Relaxed point defects in MnFe6Co (R-3m)

Each is one defect in a periodic cell, named by the atoms that it adds and removes. Nearby atoms may have rearranged, and its site needn't be the most stable one. Unless it was free, the lattice is the bulk crystal's, which may come from another functional.

One Fe vacancy (Co11Fe65Mn11, net moment 234 μB), relaxed in r2SCAN:
87
Lattice="8.1419 -7.0511 0 -8.1419 -2.3504 6.6772 -2.0355 -8.2263 -6.6772" pbc="T T T"
Fe 2.035 -12.923 -5.758
Fe -0.009 -9.406 -5.781
Fe 4.074 -14.1 -5.078
Fe 2.041 -10.568 -5.078
Fe 2.037 -15.281 -4.128
Fe 0.003 -11.758 -4.119
Fe 4.073 -11.75 -4.128
Fe -2.033 -8.229 -4.13
Fe 2.049 -8.216 -4.132
Co -4.069 -9.411 -3.371
Co 0.008 -9.403 -3.37
Co 4.071 -9.397 -3.353
Co -2.033 -5.879 -3.368
Co -2.036 -12.92 -3.33
Co 2.051 -12.934 -3.335
Fe 0.011 -14.095 -2.557
Fe 2.048 -10.586 -2.576
Fe 6.109 -10.573 -2.568
Fe -2.027 -10.574 -2.545
Fe -4.059 -7.062 -2.548
Fe -0.006 -7.059 -2.547
Fe -2.032 -15.253 -1.608
Fe -4.085 -11.765 -1.634
Fe 0.034 -11.768 -1.621
Fe 4.077 -11.742 -1.633
Fe -6.115 -8.236 -1.631
Fe -2.031 -8.232 -1.6
Fe 2.054 -8.235 -1.636
Fe 6.103 -8.222 -1.617
Fe -0.001 -4.689 -1.627
Fe -4.126 -9.442 -0.999
Fe 0.069 -9.442 -0.997
Fe -2.034 -5.814 -0.993
Fe 2.106 -12.969 -0.889
Fe -2.027 -12.855 -0.885
Fe -8.147 -9.393 -0.918
Fe 4.075 -9.4 -0.921
Fe 1.97 -5.916 -0.885
Fe 0 -2.344 -0.914
Mn -4.069 -14.086 -0.006
Mn 0.017 -14.084 0.003
Mn -6.124 -10.583 -0.004
Mn 2.066 -10.603 -0.001
Mn -2.03 -10.343 0.049
Mn -3.867 -7.175 0.048
Mn 4.056 -7.049 -0.007
Mn -2.035 -3.513 0.003
Mn 2.022 -3.544 0.003
Mn -0.201 -7.172 0.05
Fe -2.028 -15.267 0.898
Fe -4.034 -11.708 0.896
Fe -0.03 -11.706 0.905
Fe -6.054 -8.212 0.909
Fe 1.986 -8.224 0.898
Fe 6.103 -8.224 0.899
Fe -4.049 -4.761 0.906
Fe -0.021 -4.757 0.913
Fe -2.031 -12.927 1.614
Fe -8.133 -9.397 1.604
Fe 4.066 -9.413 1.594
Fe -3.971 -9.344 1.588
Fe -0.098 -9.342 1.589
Fe -2.037 -5.999 1.593
Fe -6.117 -5.866 1.618
Fe 2.04 -5.878 1.622
Fe -0.004 -2.363 1.607
Fe 2.024 -10.569 2.55
Fe -2.037 -3.546 2.549
Fe -2.035 -10.61 2.595
Fe -8.138 -7.048 2.556
Fe -4.114 -7.034 2.6
Fe 0.034 -7.028 2.601
Co 0.001 -11.742 3.334
Co -6.116 -8.232 3.345
Co -2.04 -8.222 3.286
Co 2.035 -8.228 3.329
Co -4.079 -4.7 3.331
Fe -4.067 -9.392 4.105
Fe -0.011 -9.385 4.106
Fe -6.118 -5.873 4.118
Fe -2.042 -5.885 4.108
Fe -4.079 -2.357 4.099
Fe -4.095 -7.055 5.074
Fe -6.115 -3.521 5.051
Fe -2.041 -8.217 5.73
Fe -4.086 -4.704 5.76
Mn -0.005 -9.391 6.669

One Co vacancy (Co10Fe66Mn11, net moment 234.8 μB), relaxed in r2SCAN:
87
Lattice="8.1419 -7.0511 0 -8.1419 -2.3504 6.6772 -2.0355 -8.2263 -6.6772" pbc="T T T"
Fe -0.068 -9.361 -5.773
Fe 1.968 -12.887 -5.666
Fe 4.068 -14.099 -5.068
Fe 2.002 -10.563 -5.039
Fe 2.043 -15.269 -4.116
Fe 4.064 -11.758 -4.117
Fe -0.011 -11.744 -4.085
Fe -2.047 -8.217 -4.114
Fe 2.023 -8.235 -4.104
Co -2.031 -12.926 -3.308
Co 2.03 -12.927 -3.291
Co -4.073 -9.395 -3.295
Co -0.016 -9.396 -3.327
Co 4.069 -9.416 -3.33
Co -2.039 -5.869 -3.29
Fe -0.012 -14.112 -2.528
Fe -2.036 -10.578 -2.533
Fe 2.031 -10.574 -2.54
Fe 6.107 -10.558 -2.531
Fe -4.073 -7.049 -2.527
Fe -0.003 -7.049 -2.533
Fe -0.005 -11.76 -1.582
Fe -4.074 -11.741 -1.594
Fe 4.075 -11.743 -1.589
Fe -6.113 -8.229 -1.586
Fe -2.04 -8.228 -1.588
Fe 2.022 -8.232 -1.602
Fe 6.109 -8.099 -1.583
Fe 0.004 -4.693 -1.576
Fe -2.073 -12.968 -0.876
Fe 2.044 -12.922 -0.878
Fe -8.19 -9.419 -0.89
Fe -4.076 -9.405 -0.878
Fe -0.005 -9.406 -0.901
Fe 4.088 -9.349 -0.893
Fe -2.033 -5.882 -0.879
Fe 2.084 -5.883 -0.879
Fe -0.018 -2.294 -0.887
Mn -4.074 -14.345 -0.037
Mn 0.017 -14.097 0.019
Mn -6.117 -10.594 0.016
Mn -2.04 -10.592 0.024
Mn 2.043 -10.558 0.016
Mn -4.069 -7.058 0.028
Mn 0.014 -7.055 0.025
Mn 4.278 -6.929 -0.039
Mn 7.935 -6.927 -0.037
Mn -2.035 -3.541 0.012
Mn 2.011 -3.502 0.017
Fe -4.078 -11.827 0.903
Fe 0.011 -11.749 0.936
Fe -6.102 -8.235 0.936
Fe -2.031 -8.236 0.94
Fe 2.101 -8.186 0.903
Fe -4.071 -4.705 0.932
Fe -0.003 -4.702 0.937
Fe -1.977 -15.238 1.014
Fe -2.035 -1.242 1.006
Fe -8.133 -9.393 1.648
Fe -4.064 -9.42 1.631
Fe 0.012 -9.392 1.626
Fe 4.074 -9.413 1.644
Fe -6.1 -5.88 1.643
Fe -2.032 -5.893 1.64
Fe -0.005 -2.361 1.649
Fe -2.021 -12.918 1.652
Fe 2.021 -5.866 1.653
Fe -2.028 -10.576 2.586
Fe 2.048 -10.58 2.575
Fe -4.066 -7.064 2.589
Fe 0.004 -7.057 2.59
Fe -8.135 -7.047 2.595
Fe -2.036 -3.528 2.582
Co 2.052 -8.22 3.349
Co 0.011 -11.759 3.363
Co -6.112 -8.225 3.365
Co -4.073 -4.706 3.36
Fe -2.03 -8.231 3.495
Fe -4.138 -9.446 4.106
Fe 0.078 -9.439 4.107
Fe -6.093 -5.887 4.145
Fe -2.035 -5.803 4.112
Fe -4.073 -2.352 4.138
Fe -3.965 -7.116 5.097
Fe -0.104 -7.113 5.099
Fe -6.087 -3.541 5.079
Fe -4.035 -4.745 5.792
